Relaxed structures from a DFT study of interstitial Cu at the inversion domain boundary of the type IDB* on (10-10) in InN (P63mc)

They can include metastable forms and reference structures, such as a clean host or a free molecule. Learned potentials proposed many of the starting structures, and made any amorphous part.

A guest at one site (CuIn144N144, charge +1), relaxed in r2SCAN:
289
Lattice="10.6427 0 0 0 11.4441 0 0 0 36.9844" pbc="T T T"
N 0.009 3.518 0.946
N 3.554 3.524 0.933
N 7.099 3.518 0.946
In 3.554 5.692 0.948
In 0.007 11.408 0.947
In 3.554 11.409 0.944
In 7.101 11.408 0.947
In 0.008 5.688 0.95
In 7.1 5.688 0.95
N 0.007 9.238 0.959
N 3.554 9.24 0.959
N 7.101 9.238 0.959
In 1.789 2.822 1.942
In 5.319 2.822 1.942
In 8.875 2.818 1.944
N 8.875 0.648 1.981
N 1.781 0.652 1.98
N 5.327 0.652 1.98
N 1.78 6.377 1.985
N 5.328 6.377 1.985
N 8.875 6.371 1.986
In 1.781 8.545 1.969
In 5.327 8.545 1.969
In 8.875 8.54 1.966
N 1.802 3.515 3.992
N 5.306 3.515 3.992
N 8.875 3.493 4.004
In 1.788 5.683 4.024
In 5.321 5.683 4.024
In 8.875 5.663 4.021
N 1.78 9.226 4.032
N 5.328 9.226 4.032
N 8.875 9.221 4.027
In 1.788 11.396 4.017
In 5.321 11.396 4.017
In 8.875 11.39 4.017
In 0.035 2.796 4.96
In 3.554 2.814 5.028
In 7.073 2.796 4.96
In 0.004 8.521 5.027
In 3.554 8.535 5.042
In 7.104 8.521 5.027
N 0.007 0.627 5.056
N 3.554 0.645 5.059
N 7.101 0.627 5.056
N 0.002 6.355 5.062
N 3.554 6.368 5.072
N 7.106 6.355 5.062
N 0.027 3.495 7.011
N 7.081 3.495 7.011
N 3.554 3.524 7.081
In 0.031 5.677 7.103
In 3.554 5.688 7.129
In 7.077 5.677 7.103
N 7.112 9.186 7.099
N 10.639 9.186 7.099
N 3.554 9.251 7.094
In 0.047 11.347 7.092
In 7.061 11.347 7.092
In 3.554 11.419 7.116
In 8.875 2.613 7.777
N 8.875 0.518 8.095
N 1.775 0.647 8.114
N 5.333 0.647 8.114
In 1.776 2.857 8.074
In 5.332 2.856 8.074
N 1.779 6.36 8.135
N 5.33 6.36 8.135
In 1.79 8.568 8.099
In 5.318 8.568 8.099
In 8.875 8.558 8.127
N 8.875 6.286 8.225
Cu 8.876 4.634 9.187
N 8.875 2.981 10.15
In 8.875 0.708 10.247
N 1.779 2.907 10.24
N 5.33 2.906 10.24
In 1.79 0.698 10.276
In 5.318 0.698 10.276
In 1.776 6.41 10.301
In 5.332 6.41 10.301
N 1.775 8.62 10.261
N 5.333 8.62 10.261
N 8.875 8.749 10.279
In 8.875 6.654 10.598
In 3.554 3.578 11.246
N 3.554 0.016 11.28
N 7.111 0.081 11.275
N 10.639 0.081 11.275
In 0.031 3.59 11.271
In 7.077 3.59 11.271
N 3.554 5.743 11.293
In 3.554 9.292 11.258
In 0.047 9.364 11.282
In 7.061 9.364 11.282
N 0.027 5.772 11.363
N 7.081 5.772 11.363
In 0.004 0.746 13.348
In 3.554 0.731 13.333
In 7.104 0.746 13.348
N 0.002 2.911 13.313
N 3.554 2.898 13.302
N 7.106 2.912 13.313
In 3.554 6.453 13.346
N 0.007 8.64 13.319
N 3.554 8.621 13.316
N 7.101 8.64 13.319
In 0.035 6.47 13.415
In 7.073 6.47 13.415
N 1.78 0.041 14.343
N 5.328 0.041 14.343
N 8.875 0.045 14.348
In 1.787 3.583 14.35
In 5.32 3.583 14.35
In 8.875 3.603 14.354
N 1.802 5.752 14.383
N 5.306 5.752 14.383
N 8.875 5.774 14.371
In 1.787 9.315 14.357
In 5.32 9.315 14.357
In 8.875 9.321 14.357
In 1.781 0.721 16.405
In 5.327 0.721 16.405
In 8.875 0.726 16.408
N 1.78 2.89 16.389
N 5.327 2.89 16.389
N 8.875 2.896 16.389
In 1.789 6.445 16.433
In 5.319 6.445 16.433
In 8.875 6.448 16.431
N 1.781 8.615 16.395
N 5.327 8.615 16.395
N 8.875 8.618 16.394
N 0.007 0.028 17.416
N 3.554 0.026 17.416
N 7.101 0.028 17.416
In 0.008 3.578 17.424
In 3.554 3.574 17.427
In 7.1 3.578 17.424
N 0.009 5.748 17.429
N 3.554 5.743 17.442
N 7.099 5.748 17.429
In 0.007 9.303 17.428
In 3.554 9.302 17.431
In 7.101 9.303 17.428
In 0.007 0.709 19.474
In 3.554 0.708 19.475
In 7.101 0.709 19.474
N 0.007 2.879 19.462
N 3.554 2.877 19.465
N 7.101 2.879 19.462
In 0.007 6.431 19.484
In 3.554 6.431 19.492
In 7.101 6.431 19.484
N 0.006 8.601 19.465
N 3.554 8.601 19.468
N 7.101 8.601 19.465
N 1.78 0.014 20.487
N 5.328 0.014 20.487
N 8.875 0.015 20.486
In 1.78 3.566 20.493
In 5.328 3.566 20.493
In 8.875 3.566 20.492
N 1.779 5.735 20.496
N 5.329 5.735 20.496
N 8.875 5.736 20.492
In 1.779 9.289 20.495
In 5.328 9.289 20.495
In 8.875 9.289 20.494
In 1.78 0.697 22.543
In 5.328 0.697 22.543
In 8.875 0.697 22.542
N 1.78 2.866 22.534
N 5.328 2.866 22.534
N 8.875 2.867 22.533
In 1.779 6.419 22.55
In 5.328 6.419 22.55
In 8.875 6.419 22.547
N 1.78 8.589 22.536
N 5.328 8.589 22.536
N 8.875 8.589 22.534
N 0.006 0.004 23.556
N 3.554 0.004 23.556
N 7.102 0.004 23.556
In 0.006 3.559 23.553
In 3.554 3.559 23.553
In 7.102 3.559 23.553
N 0.005 5.726 23.56
N 3.554 5.726 23.56
N 7.102 5.726 23.56
In 0.006 9.282 23.554
In 3.554 9.282 23.554
In 7.102 9.282 23.554
In 0.006 0.685 25.616
In 3.554 0.685 25.616
In 7.102 0.685 25.616
N 0.006 2.849 25.596
N 3.554 2.849 25.597
N 7.102 2.849 25.596
In 0.006 6.408 25.619
In 3.554 6.408 25.619
In 7.102 6.408 25.619
N 0.006 8.572 25.598
N 3.554 8.572 25.598
N 7.102 8.572 25.598
N 1.78 0.007 26.602
N 5.328 0.007 26.602
N 8.875 0.007 26.602
In 1.78 3.523 26.596
In 5.328 3.523 26.596
In 8.875 3.523 26.596
N 1.78 5.73 26.604
N 5.328 5.73 26.604
N 8.875 5.73 26.604
In 1.78 9.245 26.597
In 5.328 9.245 26.597
In 8.875 9.245 26.597
In 1.78 0.021 28.762
In 5.328 0.021 28.762
In 8.875 0.021 28.762
N 1.78 3.537 28.755
N 5.328 3.537 28.755
N 8.875 3.537 28.755
In 1.78 5.743 28.763
In 5.328 5.743 28.763
In 8.875 5.743 28.763
N 1.78 9.259 28.757
N 5.328 9.259 28.757
N 8.875 9.259 28.757
In 0.006 2.859 29.74
In 3.554 2.859 29.74
In 7.102 2.859 29.74
In 0.006 8.581 29.743
In 3.554 8.581 29.743
In 7.102 8.581 29.743
N 0.006 0.695 29.761
N 3.554 0.695 29.761
N 7.102 0.695 29.761
N 0.006 6.417 29.763
N 3.554 6.417 29.762
N 7.102 6.417 29.763
N 0.005 3.541 31.799
N 3.554 3.541 31.799
N 7.102 3.541 31.799
In 0.006 5.707 31.806
In 3.554 5.707 31.806
In 7.102 5.707 31.806
N 0.006 9.262 31.803
N 3.554 9.262 31.803
N 7.102 9.262 31.803
In 0.006 11.428 31.805
In 3.554 11.428 31.805
In 7.102 11.428 31.805
N 1.78 0.677 32.823
N 5.328 0.677 32.823
N 8.875 0.677 32.825
In 1.779 2.848 32.809
In 5.328 2.848 32.809
In 8.875 2.848 32.812
N 1.78 6.4 32.825
N 5.328 6.4 32.825
N 8.875 6.4 32.826
In 1.78 8.57 32.816
In 5.328 8.57 32.816
In 8.875 8.57 32.817
N 1.779 3.532 34.863
N 5.329 3.532 34.863
N 8.875 3.531 34.867
In 1.78 5.701 34.866
In 5.328 5.701 34.866
In 8.875 5.7 34.867
N 1.78 9.252 34.872
N 5.328 9.252 34.872
N 8.875 9.252 34.873
In 1.78 11.421 34.864
In 5.328 11.421 34.864
In 8.875 11.421 34.865
N 0.007 0.665 35.894
N 3.554 0.665 35.891
N 7.101 0.665 35.894
In 0.007 2.835 35.875
In 3.554 2.835 35.867
In 7.101 2.835 35.875
N 0.007 6.387 35.897
N 3.554 6.389 35.894
N 7.101 6.387 35.897
In 0.007 8.557 35.885
In 3.554 8.558 35.884
In 7.101 8.557 35.885

A guest at one site (CuIn144N144, charge +1), relaxed in r2SCAN:
289
Lattice="10.6427 0 0 0 11.4441 0 0 0 36.9844" pbc="T T T"
In 0 0.008 0.963
In 3.548 0.008 0.963
In 7.095 0.008 0.963
N 0 3.56 0.964
N 3.548 3.56 0.964
N 7.095 3.56 0.964
In 0 5.73 0.963
In 3.548 5.73 0.963
In 7.095 5.73 0.963
N 0 9.282 0.964
N 3.548 9.282 0.964
N 7.095 9.282 0.964
N 1.774 0.699 1.986
N 5.322 0.699 1.986
N 8.869 0.699 1.986
In 1.774 2.868 1.983
In 5.322 2.868 1.982
In 8.869 2.868 1.982
N 1.774 6.421 1.986
N 5.322 6.421 1.985
N 8.869 6.421 1.985
In 1.774 8.59 1.983
In 5.322 8.59 1.982
In 8.869 8.59 1.982
In 1.774 0.007 4.032
In 5.321 0.007 4.031
In 8.87 0.007 4.031
N 1.774 3.559 4.034
N 5.321 3.559 4.033
N 8.869 3.559 4.033
In 1.774 5.729 4.031
In 5.321 5.729 4.03
In 8.87 5.729 4.03
N 1.774 9.281 4.034
N 5.321 9.281 4.033
N 8.87 9.281 4.033
In 0 2.862 5.043
In 3.548 2.862 5.043
In 7.095 2.861 5.042
In 0 8.584 5.043
In 3.548 8.584 5.043
In 7.095 8.584 5.042
N 0 0.695 5.055
N 3.548 0.695 5.055
N 7.095 0.695 5.054
N 0 6.417 5.055
N 3.548 6.417 5.055
N 7.095 6.418 5.052
In 0 0.005 7.105
In 3.548 0.005 7.105
In 7.095 0.005 7.103
N 0 3.563 7.098
N 3.548 3.563 7.098
N 7.095 3.563 7.096
In 0 5.727 7.104
In 3.548 5.727 7.104
In 7.095 5.726 7.1
N 0 9.285 7.098
N 3.548 9.285 7.098
N 7.095 9.286 7.096
N 1.774 0.678 8.101
N 5.322 0.679 8.1
N 8.869 0.679 8.1
In 1.774 2.885 8.088
In 5.322 2.885 8.088
In 8.869 2.885 8.087
N 1.774 6.403 8.097
N 5.324 6.402 8.096
N 8.867 6.402 8.096
In 1.774 8.609 8.088
In 5.323 8.609 8.088
In 8.868 8.609 8.088
In 1.774 6.382 10.248
In 5.328 6.38 10.247
In 8.863 6.38 10.247
In 1.774 0.659 10.254
In 5.324 0.658 10.252
In 8.867 0.658 10.252
N 1.774 2.865 10.256
N 5.323 2.865 10.255
N 8.868 2.865 10.255
N 1.774 8.589 10.258
N 5.324 8.586 10.257
N 8.866 8.586 10.257
In -0.001 3.541 11.232
In 3.549 3.541 11.232
In 7.095 3.541 11.237
N 3.552 5.706 11.247
N 10.639 5.706 11.247
In 3.551 9.268 11.232
In 7.095 9.264 11.242
In 10.64 9.268 11.232
N 7.095 5.707 11.27
N 3.549 11.431 11.261
N 7.095 11.428 11.264
N 10.641 11.431 11.261
In 3.555 0.701 13.298
In 7.095 0.69 13.303
In 10.635 0.701 13.298
N 3.551 2.866 13.301
N 7.095 2.859 13.302
N 10.64 2.866 13.301
In 3.564 6.419 13.274
In 7.095 6.415 13.309
In 10.627 6.419 13.274
N 3.55 8.584 13.302
N 7.095 8.58 13.311
N 10.641 8.584 13.302
N 1.774 0.022 14.317
In 1.774 3.542 14.312
In 5.325 3.55 14.311
In 8.866 3.55 14.311
N 1.774 5.716 14.272
N 5.316 5.723 14.338
N 8.875 5.723 14.338
In 1.774 9.309 14.282
In 5.322 9.27 14.322
In 8.869 9.27 14.322
N 5.322 11.441 14.33
N 8.869 11.441 14.33
In 1.774 6.53 16.222
In 1.774 0.682 16.368
In 5.332 0.686 16.37
In 8.859 0.686 16.37
N 1.774 2.854 16.367
N 5.34 2.86 16.368
N 8.851 2.86 16.368
In 5.324 6.413 16.376
In 8.867 6.413 16.376
N 5.318 8.579 16.385
N 8.873 8.579 16.385
N 1.774 8.655 16.36
N 3.552 0.022 17.406
N 7.095 0 17.412
N 10.639 0.022 17.406
In 3.576 3.493 17.387
In 10.615 3.493 17.387
In 7.095 3.559 17.41
N 0.029 5.733 17.428
N 3.519 5.733 17.428
N 7.095 5.732 17.418
In 3.558 9.302 17.399
In 7.095 9.274 17.408
In 10.633 9.302 17.399
Cu 1.774 5.248 18.427
In 3.554 0.685 19.464
In 7.095 0.713 19.455
In 10.637 0.685 19.464
N 3.557 2.856 19.462
N 7.095 2.881 19.457
N 10.634 2.856 19.462
In 7.095 6.427 19.467
In 3.673 6.534 19.541
In 10.518 6.534 19.541
N 7.095 8.594 19.461
N 3.563 8.659 19.467
N 10.628 8.659 19.467
N 1.774 5.731 20.449
N 1.774 0.025 20.492
N 5.332 0.031 20.494
N 8.859 0.031 20.494
In 1.774 3.494 20.521
In 5.323 3.549 20.496
In 8.868 3.549 20.496
N 5.358 5.721 20.524
N 8.833 5.721 20.524
In 1.774 9.307 20.5
In 5.348 9.32 20.509
In 8.843 9.32 20.509
N 5.323 2.87 22.54
N 8.868 2.87 22.54
In 1.774 6.41 22.549
N 1.774 8.578 22.526
N 5.325 8.59 22.537
N 8.865 8.59 22.537
In 1.774 0.687 22.558
In 5.323 0.701 22.555
In 8.867 0.701 22.555
N 1.774 2.86 22.557
In 5.335 6.421 22.579
In 8.856 6.421 22.579
N 3.55 -0.001 23.561
N 7.095 0.007 23.565
N 10.641 -0.001 23.561
In 3.554 3.558 23.57
In 7.095 3.555 23.571
In 10.637 3.558 23.57
N 0.003 5.726 23.555
N 3.545 5.726 23.555
N 7.095 5.721 23.586
In 0 9.278 23.561
In 3.548 9.278 23.561
In 7.095 9.286 23.574
In 0 0.682 25.628
In 3.548 0.682 25.628
In 7.095 0.684 25.633
N -0.001 2.847 25.605
N 3.549 2.847 25.605
N 7.095 2.848 25.608
In 0.003 6.406 25.629
In 3.545 6.406 25.629
In 7.095 6.408 25.648
N 0.001 8.57 25.599
N 3.547 8.57 25.599
N 7.095 8.571 25.608
N 1.774 0.006 26.607
N 5.321 0.006 26.61
N 8.87 0.006 26.61
In 1.774 3.519 26.613
In 5.321 3.52 26.616
In 8.869 3.52 26.616
N 1.774 5.725 26.608
N 5.316 5.727 26.611
N 8.875 5.727 26.611
In 1.774 9.244 26.61
In 5.319 9.245 26.612
In 8.872 9.244 26.612
In 1.774 0.024 28.776
In 5.321 0.024 28.777
In 8.87 0.024 28.777
N 1.774 3.54 28.765
N 5.321 3.54 28.767
N 8.869 3.54 28.767
In 1.774 5.746 28.777
In 5.32 5.746 28.78
In 8.871 5.746 28.78
N 1.774 9.262 28.762
N 5.321 9.262 28.765
N 8.87 9.262 28.765
N 0.001 0.702 29.768
N 3.547 0.702 29.768
N 7.095 0.702 29.768
In 0.001 2.865 29.761
In 3.547 2.865 29.761
In 7.095 2.865 29.762
N 0.002 6.425 29.769
N 3.546 6.425 29.769
N 7.095 6.424 29.767
In 0.001 8.588 29.76
In 3.547 8.588 29.76
In 7.095 8.588 29.759
In 0 0.001 31.822
In 3.548 0.001 31.822
In 7.095 0 31.822
N 0 3.556 31.81
N 3.548 3.556 31.81
N 7.095 3.556 31.81
In 0.001 5.723 31.823
In 3.547 5.723 31.823
In 7.095 5.723 31.822
N 0.001 9.278 31.809
N 3.548 9.278 31.809
N 7.095 9.278 31.809
N 1.774 0.698 32.832
N 5.322 0.698 32.831
N 8.869 0.698 32.831
In 1.774 2.868 32.834
In 5.322 2.868 32.834
In 8.869 2.868 32.834
N 1.774 6.42 32.832
N 5.322 6.42 32.831
N 8.869 6.42 32.831
In 1.774 8.59 32.834
In 5.322 8.59 32.833
In 8.869 8.59 32.833
In 1.774 0.007 34.882
In 5.322 0.007 34.882
In 8.869 0.007 34.882
N 1.774 3.56 34.879
N 5.322 3.56 34.879
N 8.869 3.56 34.879
In 1.774 5.729 34.883
In 5.322 5.729 34.882
In 8.869 5.729 34.882
N 1.774 9.282 34.879
N 5.322 9.282 34.879
N 8.869 9.282 34.879
N 0 0.699 35.901
N 3.548 0.699 35.901
N 7.095 0.699 35.9
In 0 2.869 35.902
In 3.548 2.869 35.902
In 7.095 2.869 35.901
N 0 6.421 35.9
N 3.548 6.421 35.9
N 7.095 6.421 35.9
In 0 8.591 35.901
In 3.548 8.591 35.901
In 7.095 8.591 35.901

A guest at one site (CuIn144N144, charge +1), relaxed in r2SCAN:
289
Lattice="10.6427 0 0 0 11.4441 0 0 0 36.9844" pbc="T T T"
In 0 0.009 0.959
In 3.547 0.009 0.958
In 7.096 0.009 0.958
N 0 3.562 0.962
N 3.547 3.561 0.961
N 7.096 3.561 0.961
In 0 5.732 0.958
In 3.547 5.731 0.957
In 7.096 5.731 0.957
N 0 9.284 0.962
N 3.547 9.284 0.961
N 7.096 9.284 0.961
N 1.774 0.7 1.984
N 5.322 0.7 1.982
N 8.869 0.7 1.984
In 1.774 2.869 1.977
In 5.322 2.869 1.976
In 8.869 2.869 1.977
N 1.774 6.422 1.982
N 5.322 6.422 1.98
N 8.869 6.422 1.982
In 1.774 8.592 1.978
In 5.322 8.592 1.976
In 8.869 8.592 1.978
In 1.774 0.009 4.027
In 5.322 0.008 4.025
In 8.869 0.009 4.027
N 1.774 3.56 4.031
N 5.322 3.56 4.029
N 8.869 3.56 4.031
In 1.775 5.731 4.025
In 5.322 5.73 4.021
In 8.868 5.731 4.025
N 1.775 9.282 4.032
N 5.322 9.283 4.029
N 8.868 9.282 4.032
In 0 2.863 5.037
In 3.548 2.862 5.037
In 7.095 2.862 5.037
N 0 6.42 5.05
N 3.55 6.419 5.05
N 7.093 6.419 5.05
In 0 8.586 5.038
In 3.549 8.585 5.038
In 7.094 8.585 5.038
N 0 0.696 5.054
N 3.548 0.696 5.053
N 7.095 0.696 5.053
In 0 0.009 7.102
In 3.549 0.006 7.1
In 7.094 0.006 7.1
N 0 3.565 7.094
N 3.55 3.564 7.094
N 7.093 3.564 7.094
In 0 5.728 7.094
In 3.554 5.727 7.095
In 7.089 5.727 7.095
N 0 9.289 7.096
N 3.552 9.286 7.096
N 7.091 9.286 7.096
N 1.776 0.682 8.098
N 5.322 0.678 8.101
N 8.867 0.682 8.098
In 1.775 2.888 8.081
In 5.322 2.883 8.084
In 8.868 2.888 8.081
N 1.778 6.406 8.083
N 5.322 6.4 8.108
N 8.865 6.406 8.083
In 1.776 8.612 8.08
In 5.322 8.607 8.092
In 8.867 8.613 8.08
In 1.782 0.669 10.249
In 8.861 0.669 10.249
In 1.791 6.378 10.225
In 8.852 6.378 10.225
In 5.322 0.656 10.252
N 1.778 2.875 10.252
N 5.322 2.865 10.253
N 8.866 2.875 10.252
In 5.322 6.382 10.261
N 1.776 8.585 10.253
N 5.322 8.586 10.264
N 8.867 8.585 10.253
N 0 0.009 11.25
In 0 3.534 11.235
In 3.552 3.542 11.234
In 7.092 3.542 11.234
N 0 5.701 11.207
In 0 9.301 11.2
In 3.546 9.262 11.243
In 7.097 9.262 11.243
N 3.544 5.709 11.274
N 7.1 5.709 11.274
N 3.548 11.427 11.264
N 7.095 11.427 11.264
In 0 6.531 13.155
In 0 0.679 13.302
In 3.558 0.685 13.305
In 7.085 0.685 13.305
N 0 2.849 13.296
N 3.566 2.856 13.297
N 7.077 2.856 13.297
In 3.55 6.412 13.312
In 7.093 6.412 13.312
N 3.544 8.575 13.314
N 7.099 8.575 13.314
N 0 8.654 13.287
N 1.779 0.018 14.335
N 8.865 0.018 14.335
In 1.802 3.488 14.314
In 8.841 3.488 14.314
In 5.322 3.554 14.337
N 5.322 5.727 14.347
In 1.784 9.297 14.325
In 5.322 9.269 14.335
In 8.86 9.297 14.325
N 5.322 11.439 14.341
N 1.743 5.73 14.356
N 8.9 5.73 14.356
Cu 0 5.241 15.359
In 1.78 0.683 16.393
In 5.322 0.711 16.384
In 8.863 0.683 16.393
N 1.783 2.854 16.39
N 5.322 2.879 16.385
N 8.86 2.854 16.39
In 5.322 6.425 16.395
N 5.322 8.592 16.389
N 1.789 8.658 16.395
N 8.854 8.658 16.395
In 1.898 6.533 16.469
In 8.745 6.533 16.469
N 0 0.024 17.42
N 3.558 0.029 17.422
N 7.085 0.029 17.422
In 3.549 3.547 17.424
In 7.094 3.547 17.424
N 0 5.729 17.378
In 0 9.305 17.429
In 3.574 9.318 17.438
In 7.069 9.318 17.438
In 0 3.491 17.451
N 3.583 5.72 17.451
N 7.06 5.72 17.451
In 0 0.687 19.485
In 3.549 0.702 19.481
In 7.094 0.702 19.481
N 0 2.86 19.486
N 3.549 2.871 19.468
N 7.094 2.871 19.468
In 0 6.411 19.475
In 3.561 6.422 19.505
In 7.082 6.422 19.505
N 0 8.578 19.455
N 3.551 8.59 19.466
N 7.092 8.59 19.466
N 1.776 -0.001 20.49
N 5.322 0.007 20.494
N 8.867 -0.001 20.49
In 1.78 3.555 20.505
In 5.322 3.552 20.505
In 8.863 3.555 20.505
N 1.771 5.725 20.484
N 5.322 5.721 20.514
N 8.872 5.725 20.484
In 1.774 9.274 20.496
In 5.322 9.283 20.508
In 8.869 9.274 20.496
N 1.775 2.858 22.54
N 5.322 2.858 22.543
N 8.868 2.858 22.54
N 1.773 8.58 22.534
N 5.322 8.581 22.542
N 8.87 8.58 22.534
In 1.774 0.686 22.55
In 5.322 0.688 22.554
In 8.869 0.686 22.55
In 1.772 6.41 22.551
In 5.322 6.412 22.568
In 8.872 6.41 22.551
In 0 3.551 23.564
In 3.548 3.551 23.566
In 7.096 3.551 23.566
N 0 5.717 23.559
N 3.543 5.718 23.563
N 7.1 5.718 23.563
In 0 9.275 23.561
In 3.546 9.275 23.563
In 7.098 9.275 23.563
N 0 11.441 23.559
N 3.547 11.441 23.561
N 7.096 11.441 23.561
In 0 0.681 25.624
In 3.547 0.681 25.626
In 7.096 0.681 25.626
N 0 2.845 25.603
N 3.547 2.845 25.605
N 7.096 2.845 25.605
In 0 6.403 25.625
In 3.546 6.403 25.628
In 7.097 6.403 25.628
N 0 8.567 25.6
N 3.547 8.567 25.603
N 7.096 8.567 25.603
N 1.773 0.004 26.606
N 5.322 0.004 26.606
N 8.87 0.004 26.606
In 1.773 3.519 26.609
In 5.322 3.52 26.609
In 8.87 3.519 26.609
N 1.772 5.726 26.607
N 5.322 5.726 26.605
N 8.871 5.726 26.607
In 1.773 9.242 26.608
In 5.322 9.242 26.607
In 8.87 9.242 26.608
In 1.774 0.025 28.771
In 5.322 0.025 28.771
In 8.869 0.025 28.771
N 1.774 3.541 28.764
N 5.322 3.542 28.764
N 8.869 3.541 28.764
In 1.773 5.747 28.772
In 5.322 5.748 28.771
In 8.87 5.747 28.772
N 1.774 9.263 28.763
N 5.322 9.263 28.762
N 8.869 9.263 28.763
N 0 0.703 29.765
N 3.548 0.703 29.764
N 7.095 0.703 29.764
In 0 2.867 29.756
In 3.548 2.867 29.756
In 7.095 2.867 29.756
N 0 6.425 29.765
N 3.548 6.425 29.764
N 7.095 6.425 29.764
In 0 8.589 29.756
In 3.548 8.589 29.755
In 7.095 8.589 29.755
In 0 0.002 31.817
In 3.548 0.002 31.816
In 7.095 0.002 31.816
N 0 3.557 31.808
N 3.548 3.557 31.807
N 7.095 3.557 31.807
In 0 5.724 31.817
In 3.548 5.724 31.816
In 7.095 5.724 31.816
N 0 9.279 31.807
N 3.548 9.279 31.807
N 7.095 9.279 31.807
N 1.774 0.699 32.829
N 5.322 0.699 32.828
N 8.869 0.699 32.829
In 1.774 2.869 32.828
In 5.322 2.869 32.828
In 8.869 2.869 32.828
N 1.774 6.421 32.828
N 5.322 6.421 32.828
N 8.869 6.421 32.828
In 1.774 8.591 32.828
In 5.322 8.591 32.828
In 8.869 8.591 32.828
In 1.774 0.008 34.877
In 5.322 0.008 34.877
In 8.869 0.008 34.877
N 1.774 3.561 34.876
N 5.322 3.561 34.876
N 8.869 3.561 34.876
In 1.774 5.73 34.876
In 5.322 5.73 34.876
In 8.869 5.73 34.876
N 1.774 9.283 34.876
N 5.322 9.283 34.876
N 8.869 9.283 34.876
N 0 0.7 35.898
N 3.548 0.7 35.898
N 7.095 0.7 35.898
In 0 2.87 35.896
In 3.548 2.87 35.896
In 7.095 2.87 35.896
N 0 6.423 35.898
N 3.548 6.423 35.897
N 7.095 6.423 35.897
In 0 8.592 35.896
In 3.548 8.592 35.896
In 7.095 8.592 35.896
